Relaxed structures: amorphous Ge30Te45Se25

A learned potential made each cell by melting and quenching, and DFT then relaxed it at 0 K.

A cell of the glass, with its volume free (30 Ge, 25 Se and 45 Te atoms), relaxed in r2SCAN+rVV10:
100
Lattice="14.8818 0 0 0 14.8818 0 0 0 14.8818" pbc="T T T"
Ge 10.123 1.113 0.108
Te 9.203 3.885 0.081
Se 6.98 0.514 0.199
Ge 4.502 3.447 0.418
Te 3.087 14.057 0.522
Ge 11.799 4.039 0.732
Te 0.848 5.517 0.711
Se 14.685 9.147 0.974
Se 12.018 1.823 1.53
Te 7.571 7.266 1.514
Te 10.119 13.317 1.737
Se 14.21 13.067 1.778
Ge 2.48 3.834 1.855
Te 3.769 8.561 2.039
Te 1.157 1.596 2.116
Se 6.242 3.839 2.078
Ge 1.335 7.621 2.09
Se 6.518 12.014 2.198
Ge 6.647 1.538 2.33
Te 9.531 8.931 2.464
Te 12.119 5.769 2.654
Se 4.687 0.528 3.232
Ge 14.338 9.752 3.211
Ge 12.281 12.727 3.17
Te 1.032 12.009 3.371
Te 9.614 5.062 3.599
Ge 7.81 10.538 3.564
Se 12.218 10.434 3.938
Ge 6.34 13.763 3.868
Te 8.395 0.598 3.995
Te 3.252 4.89 4.113
Te 14.556 2.544 4.215
Te 0.34 7.717 4.524
Te 3.694 9.698 4.545
Te 6.443 6.642 4.631
Ge 6.277 9.182 4.988
Se 9.092 11.896 5.053
Te 12.649 14.038 5.399
Ge 1.559 3.605 5.59
Ge 14.839 12.64 5.828
Ge 9.631 4.335 6.149
Te 5.272 13.098 6.108
Se 11.573 2.944 6.273
Se 7.566 3.246 6.367
Te 11.833 7.639 6.666
Ge 7.419 11.839 6.769
Te 5.027 6.364 7.042
Te 14.775 10.319 7.078
Se 2.94 2.526 7.238
Te 14.857 4.905 7.186
Se 6.807 9.601 7.282
Te 1.767 13.769 7.408
Te 9.443 6.36 7.794
Te 11.055 9.874 8.012
Se 8.645 13.278 8.186
Te 13.988 0.709 8.373
Te 6.88 4.885 8.489
Ge 11.863 2.348 8.571
Ge 1.633 3.726 8.837
Se 5.839 1.221 8.944
Ge 0.6 12 8.973
Se 9.646 1.689 9.151
Te 14.539 7.811 9.181
Se 5.223 12.442 9.568
Ge 6.892 14.117 9.594
Se 12.433 4.318 9.855
Te 2.914 5.779 9.94
Ge 12.369 8.992 10.144
Te 11.441 12.818 10.19
Ge 13.937 13.564 10.253
Se 2.145 10.862 10.414
Te 4.817 8.649 10.55
Te 0.791 2.035 10.687
Ge 10.15 0.117 10.852
Te 6.771 6.795 11.04
Te 8.666 10.453 11.026
Ge 6.254 2.196 11.229
Ge 0.565 9.216 11.216
Ge 6.1 10.845 11.153
Te 10.797 7.264 11.321
Ge 4.309 4.031 11.633
Ge 0.681 5.786 11.622
Se 7.982 14.443 11.746
Se 13.471 10.455 11.751
Ge 11.626 3.649 11.979
Se 4.443 0.793 12.16
Te 9.097 4.189 12.241
Te 11.829 1.084 12.631
Te 14.837 14.113 12.663
Te 1.928 3.481 12.853
Se 1.421 7.828 12.909
Te 2.493 12.714 13.064
Te 5.609 12.028 13.38
Se 13.015 4.674 13.635
Ge 8.938 10.033 13.616
Se 5.241 5.059 13.667
Te 10.739 8.126 13.893
Te 10.379 12.231 14.084
Ge 4.707 1.053 14.478
Te 6.535 9.601 14.691

A cell of the glass, with its volume free (30 Ge, 25 Se and 45 Te atoms), relaxed in r2SCAN+rVV10:
100
Lattice="14.9637 0 0 0 14.9637 0 0 0 14.9637" pbc="T T T"
Ge 6.909 5.222 0.077
Te 10.904 13.84 0.267
Ge 11.918 7.279 0.532
Se 1.474 3.471 0.831
Te 13.555 9.264 0.843
Te 3.745 0.25 1.141
Te 2.977 6.887 1.54
Te 13.877 0.892 1.574
Se 2.691 11.281 1.756
Se 7.125 13.263 1.917
Se 9.75 2.223 2.164
Se 6.378 9.56 2.433
Se 10.057 10.311 2.374
Te 13.089 4.7 2.632
Ge 2.613 4.526 2.674
Te 6.816 5.347 2.677
Ge 3.043 13.367 2.843
Te 5.019 3.326 2.938
Te 11.032 6.56 2.882
Ge 12.005 2.181 3.039
Ge 7.94 11.288 2.994
Ge 4.377 10.558 3.315
Se 13.695 11.38 3.378
Se 10.642 13.826 3.707
Ge 11.4 11.592 3.901
Te 1.202 14.51 4.305
Se 2.999 9.006 4.448
Se 4.725 12.663 4.399
Ge 9.02 2.368 4.457
Te 1.254 4.137 4.848
Se 7.49 0.492 4.908
Ge 14.651 12.625 5.27
Se 7.892 11.605 5.385
Ge 8.973 13.742 5.394
Se 13.757 7.488 5.688
Te 11.338 2.52 5.779
Te 6.394 8.148 5.946
Te 7.436 3.908 6.062
Te 3.515 5.122 6.135
Te 4.141 1.407 6.22
Se 13.246 14.255 6.274
Te 11.128 10.663 6.392
Ge 3.992 8.817 6.619
Te 10.018 6.475 6.923
Ge 13.521 9.519 6.892
Te 0.715 10.974 7.034
Ge 9.71 3.93 7.333
Ge 1.611 1.343 7.403
Ge 12.502 6.681 7.563
Te 2.391 7.059 7.735
Ge 11.897 12.957 7.757
Te 9.72 14.365 7.81
Ge 4.734 14.212 7.941
Te 4.01 10.944 8.053
Te 13.535 4.425 8.344
Ge 4.515 2.799 8.435
Te 7.577 8.692 8.358
Te 5.945 4.963 8.591
Se 2.302 14.208 8.799
Se 12.755 8.619 8.98
Te 6.861 11.31 8.971
Se 2.298 2.973 9.259
Se 9.468 3.448 9.673
Se 5.507 0.981 9.799
Te 9.711 10.791 9.756
Te 13.196 12.307 9.849
Ge 11.799 3.56 10.118
Te 0.874 8.747 10.349
Se 12.707 1.45 10.509
Se 4.853 8.111 10.647
Ge 3.178 0.546 10.731
Se 8.413 6.997 11.001
Te 1.944 11.503 10.997
Te 8.548 14.788 11.257
Te 5.69 4.073 11.531
Te 12.053 5.686 11.768
Ge 9.503 12.337 11.756
Ge 6.224 6.63 11.876
Ge 2.828 7.943 11.92
Te 1.857 5.563 12.303
Te 3.896 13.251 12.334
Ge 11.237 0.685 12.539
Te 1.257 1.438 12.547
Te 11.978 12.996 12.591
Ge 9.705 6.246 12.837
Te 14.103 9.171 12.979
Ge 1.157 10.754 13.36
Te 8.021 11.191 13.496
Te 7.14 0.29 13.604
Te 13.62 1.589 13.863
Ge 2.261 14.421 14.031
Se 10.262 8.202 14.054
Te 3.259 9.355 14.118
Se 8.985 4.417 14.179
Se 6.227 7.309 14.156
Te 5.036 3.514 14.29
Ge 2.791 5.077 14.63
Te 12.921 4.991 14.667
Te 0.374 12.784 14.849
Ge 8.397 13.326 14.895

A cell of the glass, with its volume free (30 Ge, 25 Se and 45 Te atoms), relaxed in r2SCAN+rVV10:
100
Lattice="14.8667 0 0 0 14.8667 0 0 0 14.8667" pbc="T T T"
Te 8.604 12.316 0.146
Te 12.287 1.544 0.237
Te 5.174 4.821 0.587
Te 8.452 2.197 0.658
Ge 14.76 2.162 0.702
Te 1.212 14.775 0.81
Te 12.42 13.673 1.144
Te 3.674 1.018 1.265
Te 10.576 5.851 1.296
Te 14.458 5.783 1.455
Te 3.093 8.438 1.52
Te 7.33 8.603 1.614
Te 11.726 10.612 1.61
Ge 5.247 7.044 1.932
Se 4.668 12.099 2.016
Ge 1.814 6.525 2.701
Te 14.84 3.366 3.049
Te 3.439 4.356 2.969
Ge 6.254 10.639 3.044
Se 0.328 10.073 3.123
Se 10.109 0.205 3.514
Ge 12.181 1.547 3.569
Se 8.289 11.561 3.667
Te 11.048 4.042 3.837
Se 12.348 7.683 3.833
Ge 12.872 10.133 4.087
Ge 3.496 12.583 4.052
Se 3.134 0.026 4.191
Se 6.546 0.133 4.316
Te 8.351 3.717 4.297
Te 5.153 6.133 4.395
Ge 1.389 11.41 4.711
Ge 8.539 1.216 4.944
Se 5.222 9.572 4.925
Ge 0.643 0.495 4.98
Te 0.963 6.886 5.141
Se 10.993 12.671 5.337
Ge 7.591 13.031 5.546
Se 14.704 13.026 5.571
Te 1.754 3.814 6.138
Ge 11.793 7.456 6.09
Te 5.054 11.949 6.125
Se 9.465 7.034 6.21
Te 12.934 1.497 6.364
Ge 3.009 8.023 6.486
Se 1.991 10.429 6.807
Ge 11.31 14.478 6.913
Te 4.453 0.202 7.019
Se 13.114 5.748 7.138
Ge 11.172 11.364 7.337
Te 1.761 1.285 7.383
Te 9.008 0.72 7.491
Te 12.851 9.401 7.483
Te 4.319 4.369 7.786
Ge 0.004 11.746 8.011
Te 8.74 10.74 8.06
Ge 8.96 8.147 8.229
Te 6.407 7.779 8.494
Se 12.136 13.094 8.711
Se 10.59 3.811 8.764
Te 1.45 7.461 8.788
Ge 11.966 5.684 9.244
Se 1.303 13.537 9.187
Ge 2.444 5.098 9.504
Te 6.405 5.244 9.542
Se 4.217 10.656 9.538
Te 0.191 3.624 9.665
Te 5.137 14.542 9.706
Ge 3.292 12.773 10.165
Te 10.424 7.52 10.304
Ge 2.652 9.14 10.494
Se 11.489 1.034 10.732
Ge 10.143 2.972 10.93
Se 13.658 5.324 10.935
Te 0.26 10.149 10.871
Se 9.251 12.965 10.964
Te 7.653 2.301 11.251
Te 7.548 9.538 11.822
Te 3.242 5.254 12.009
Te 2.169 2.198 12.121
Se 14.191 14.001 12.13
Te 4.071 7.946 12.249
Ge 10.398 14.553 12.348
Te 11.928 10.858 12.512
Se 3.005 12.724 12.545
Ge 0.724 12.106 12.567
Ge 9.218 11.343 12.679
Se 11.016 4.218 12.765
Te 7.219 5.644 13.241
Ge 8.395 0.84 13.313
Ge 12.289 13.356 13.425
Te 4.551 1.737 13.54
Ge 8.153 8.023 13.842
Te 6.594 13.903 13.87
Te 0.954 4.012 14.016
Te 10.695 7.796 14.04
Se 14.044 7.77 14.116
Ge 9.292 4.386 14.409
Ge 13.426 9.931 14.635
Se 0.513 11.334 14.792

A cell of the glass, with its volume free (30 Ge, 25 Se and 45 Te atoms), relaxed in r2SCAN+rVV10:
100
Lattice="14.9405 0 0 0 14.9405 0 0 0 14.9405" pbc="T T T"
Se 9.94 2.96 0.016
Te 12.775 0.28 0.228
Ge 14.35 5.863 0.299
Te 11.093 9.359 0.496
Ge 5.157 1.699 0.825
Ge 1.589 0.155 1.018
Ge 11.644 12.991 0.965
Ge 8.254 1.847 1.246
Se 1.081 12.626 1.156
Se 9.241 12.911 1.197
Ge 5.895 7.782 1.311
Te 8.355 6.841 1.359
Ge 6.502 10.214 1.524
Te 12.1 5.59 1.623
Ge 9.01 10.536 1.612
Te 1.548 5.401 1.778
Se 6.498 3.37 1.91
Ge 1.079 7.951 1.92
Se 2.767 9.552 2.282
Te 3.948 0.18 2.467
Te 13.059 1.624 2.583
Ge 14.925 12.917 3.207
Te 9.313 0.694 3.303
Te 4.846 6.329 3.254
Se 5.589 11.59 3.284
Te 12.421 12.284 3.347
Te 0.482 0.549 3.61
Te 9.904 3.368 4.027
Ge 13.089 5.949 4.005
Te 14.423 8.316 4.045
Te 9.565 9.997 4.126
Ge 3.581 8.422 4.207
Te 7.473 8.159 4.408
Ge 5.522 9.854 4.918
Te 5.679 2.311 5.033
Te 10.755 6.529 5.084
Te 14.046 3.87 5.227
Te 0.877 11.507 5.219
Te 1.646 7.489 5.737
Te 2.958 13.277 5.929
Ge 11.579 3.258 6.131
Te 7.464 3.987 6.388
Te 8.019 12.356 6.38
Te 11.958 0.705 6.617
Se 3.938 5.883 6.586
Te 2.005 2.221 6.853
Te 4.494 1.112 7.261
Te 6.087 10.616 7.329
Te 11.213 10.65 7.254
Te 13.211 8.771 7.53
Te 10.649 5.443 7.627
Ge 2.567 4.467 8.007
Te 7.857 14.518 8.036
Ge 5.865 5.28 8.058
Te 9.059 8.083 8.122
Ge 1.958 12.896 8.315
Se 14.884 14.137 8.369
Te 0.249 5.475 8.61
Te 1.708 10.267 8.639
Ge 11.563 0.762 9.194
Te 9.267 2.092 9.51
Ge 13.955 10.237 9.611
Te 7.073 6.883 9.672
Ge 10.54 9.751 9.735
Se 11.533 13.39 9.681
Te 4.292 4.236 9.914
Ge 9.167 13.301 10.026
Se 8.453 11.087 10.101
Se 3.451 13.423 10.08
Ge 0.153 0.325 10.466
Se 13.264 1.848 10.535
Se 3.272 7.473 10.629
Ge 1.027 6.632 10.809
Se 5.739 0.988 10.943
Ge 2.999 9.799 10.908
Se 1.94 1.881 10.993
Se 5.265 10.466 10.976
Te 10.527 4.346 11.311
Te 13.953 8.101 11.363
Ge 7.985 1.244 11.816
Ge 2.162 12.896 12.04
Se 14.858 13.624 12.149
Se 8.882 14.065 12.284
Ge 3.786 1.128 12.41
Se 1.592 5.133 12.576
Se 8.139 8.892 12.71
Se 1.906 10.666 12.824
Ge 8.743 3.321 12.929
Te 6.709 4.9 13.065
Te 10.946 6.463 13.146
Ge 5.86 9.5 13.078
Te 14.243 4.26 13.207
Se 3.525 14.019 13.626
Ge 8.427 6.756 13.727
Te 12.077 11.388 13.901
Te 4.5 7.504 14.034
Se 3.787 2.791 14.122
Te 14.823 8.394 14.624
Se 5.685 11.357 14.553
Se 6.943 0.434 14.756

A cell of the glass, with its volume free (30 Ge, 25 Se and 45 Te atoms), relaxed in r2SCAN+rVV10:
100
Lattice="14.8531 0 0 0 14.8531 0 0 0 14.8531" pbc="T T T"
Te 10.194 4.989 0.449
Te 12.65 14.164 0.5
Te 0.068 8.282 0.649
Te 5.342 3.175 0.684
Se 4.003 14.199 0.779
Te 10.96 10.803 1.076
Ge 5.796 10.618 1.245
Te 13.984 3.549 1.255
Se 3.416 10.339 1.309
Te 8.44 0.415 1.554
Te 7.199 8.474 1.82
Te 11.518 6.729 2.244
Te 0.712 12.923 2.604
Te 6.728 3.948 2.933
Te 9.322 12.137 3
Se 2.784 1.477 3.248
Te 3.319 5.512 3.209
Te 5.931 12.171 3.463
Ge 3.629 10.438 3.722
Ge 7.985 1.718 3.875
Te 10.707 2.82 3.888
Te 1.083 7.042 3.895
Te 13.987 14.784 3.886
Te 5.238 8.267 4.238
Ge 10.473 5.482 4.268
Te 13.75 9.482 4.259
Ge 1.079 11.106 4.449
Ge 4.958 0.964 4.572
Ge 2.811 3.435 4.652
Se 8.204 6.081 4.747
Te 9.4 10.075 4.843
Ge 6.817 10.234 5.107
Ge 1.388 0.577 5.306
Te 0.325 3.31 5.588
Se 3.944 13.712 5.675
Se 4.338 2.684 6.288
Te 10.702 13.887 6.262
Se 11.658 5.584 6.356
Ge 1.684 7.55 6.408
Te 8.001 14.207 6.386
Ge 10.872 3.334 6.5
Se 0.624 12.198 6.554
Se 3.289 9.256 6.822
Te 12.637 9.253 6.783
Se 5.893 11.111 7.124
Se 8.608 3.072 7.185
Te 7.981 7.148 7.167
Se 2.938 5.773 7.36
Ge 1.107 4.361 7.888
Ge 14.626 8.015 7.919
Ge 1.904 10.796 7.983
Ge 3.637 14.116 8
Te 12.485 2.282 8.232
Se 9.628 10.921 8.501
Ge 11.178 0.054 8.625
Ge 8.375 4.964 8.583
Te 1.286 0.324 8.663
Ge 7.347 10.59 8.913
Te 5.46 0.85 8.998
Ge 7.534 14.079 8.97
Te 14.068 5.737 9.055
Se 3.419 12.06 9.257
Se 0.612 9.581 9.546
Te 2.007 2.719 9.714
Te 13.083 13.613 9.897
Se 9.313 0.397 10.076
Te 6.345 4.225 10.056
Te 7.143 8.283 10.093
Te 11.934 8.742 10.313
Te 10.19 5.236 10.464
Se 6.817 12.328 10.465
Te 4.168 7.905 10.768
Ge 9.757 10.143 10.849
Se 1.607 6.999 11.734
Te 11.594 12.24 11.776
Ge 8.14 4.596 11.916
Se 3.56 13.849 12.057
Te 12.636 2.427 12.443
Se 3.96 4.145 12.413
Te 2.598 10.754 12.647
Se 6.659 0.55 12.725
Se 13.393 6.03 12.679
Ge 4.885 6.32 12.706
Ge 11.531 7.609 12.751
Se 9.109 2.876 13.299
Te 10.64 14.201 13.476
Ge 1.97 5.17 13.56
Ge 1.897 8.439 13.639
Se 1.327 1.442 13.726
Te 7.31 6.356 13.653
Ge 5.298 13.698 13.703
Te 0.498 12.192 13.823
Te 13.123 9.598 13.874
Te 6.865 11.593 13.928
Ge 2.222 14.146 14.003
Ge 12.513 4.398 14.134
Ge 13.912 1.491 14.489
Ge 7.313 1.846 14.572
Te 9.084 9.187 14.616
Se 3.594 6.993 14.694

A cell of the glass, with its volume free (30 Ge, 25 Se and 45 Te atoms), relaxed in r2SCAN+rVV10:
100
Lattice="14.9117 0 0 0 14.9117 0 0 0 14.9117" pbc="T T T"
Ge 9.475 4.361 0.108
Ge 12.819 6.679 0.097
Ge 7.61 9.069 0.072
Te 6.883 14.623 0.121
Te 13.38 4.189 0.408
Te 3.448 14.236 0.401
Te 6.724 3.96 0.636
Ge 1.298 7.818 0.701
Ge 1.477 10.319 0.894
Te 10.887 13.508 1.069
Te 0.996 0.382 1.193
Ge 10.349 1.024 1.926
Ge 6.735 1.651 1.894
Te 12.482 8.392 2.042
Te 8.728 7.959 2.088
Te 6.729 12.82 2.267
Se 9.914 4.781 2.557
Ge 12.112 3.972 2.666
Se 1.142 6.539 2.69
Ge 9.259 12.529 2.834
Te 4.318 1.528 2.872
Te 4.93 7.395 2.987
Se 12.242 1.669 3.219
Te 4.431 10.087 3.303
Te 14.014 13.318 3.268
Te 1.723 10.857 3.419
Se 8.503 1.304 3.456
Ge 13.927 6.985 3.644
Te 9.214 10.094 3.775
Te 4.116 3.897 4.316
Se 13.29 4.876 4.54
Te 1.276 14.575 4.631
Te 12.386 11.976 5.045
Te 10.064 13.483 5.145
Ge 5.61 6.859 5.451
Te 14.224 8.666 5.618
Se 10.501 6.736 5.665
Se 7.155 5.092 5.843
Te 5.224 0.287 6.075
Se 3.408 6.401 6.262
Ge 3.024 2.313 6.39
Te 7.042 8.852 6.615
Te 4.142 12.448 6.705
Se 13.138 0.88 6.891
Ge 12.017 8.109 6.909
Ge 8.566 6.632 7.036
Ge 0.205 14.588 6.987
Se 10.662 10.068 7.104
Te 0.627 4.303 7.195
Te 3.032 9.773 7.625
Te 0.393 11.961 7.571
Se 11.506 3.641 7.654
Se 4.629 3.271 8.208
Te 7.21 12.494 8.153
Te 8.511 1.561 8.287
Ge 6.373 0.074 8.388
Ge 3.772 5.52 8.444
Se 1.818 0.435 8.53
Ge 13.615 2.616 8.623
Ge 5.221 8.942 8.612
Se 11.09 13.6 8.675
Ge 11.502 11.26 9.005
Ge 2.792 13.057 9.037
Te 12.785 7.275 9.228
Ge 11.18 5.244 9.304
Se 8.907 6.051 9.311
Te 1.478 5.463 9.578
Se 5.47 6.745 9.572
Ge 13.849 11.403 9.701
Ge 9.133 12.929 9.885
Ge 3.337 2.33 10.223
Te 4.836 0.078 10.517
Te 6.059 10.558 10.453
Se 9.946 10.836 10.722
Ge 9.079 1.462 10.827
Te 11.701 1.611 11.007
Se 14.696 9.647 11.062
Se 13.891 13.142 11.35
Te 11.816 4.282 11.678
Se 8.584 14.251 11.815
Se 8.002 3.337 11.853
Te 1.008 1.642 11.982
Te 4.492 3.956 12.214
Se 2.622 11.846 12.245
Te 2.917 7.871 12.364
Ge 5.287 8.954 12.354
Ge 0.294 11.51 12.495
Te 7.117 7.249 13.188
Ge 6.367 2.283 13.345
Te 10.912 7.093 13.256
Te 2.066 3.76 13.553
Se 14.707 7.451 13.784
Te 11.604 9.723 13.794
Te 14.209 0.606 13.961
Te 9.135 10.957 14.06
Te 5.618 10.876 14.217
Ge 3.125 11.719 14.579
Se 10.095 1.985 14.727
Te 3.487 6.687 14.778
Se 14.531 11.482 14.789
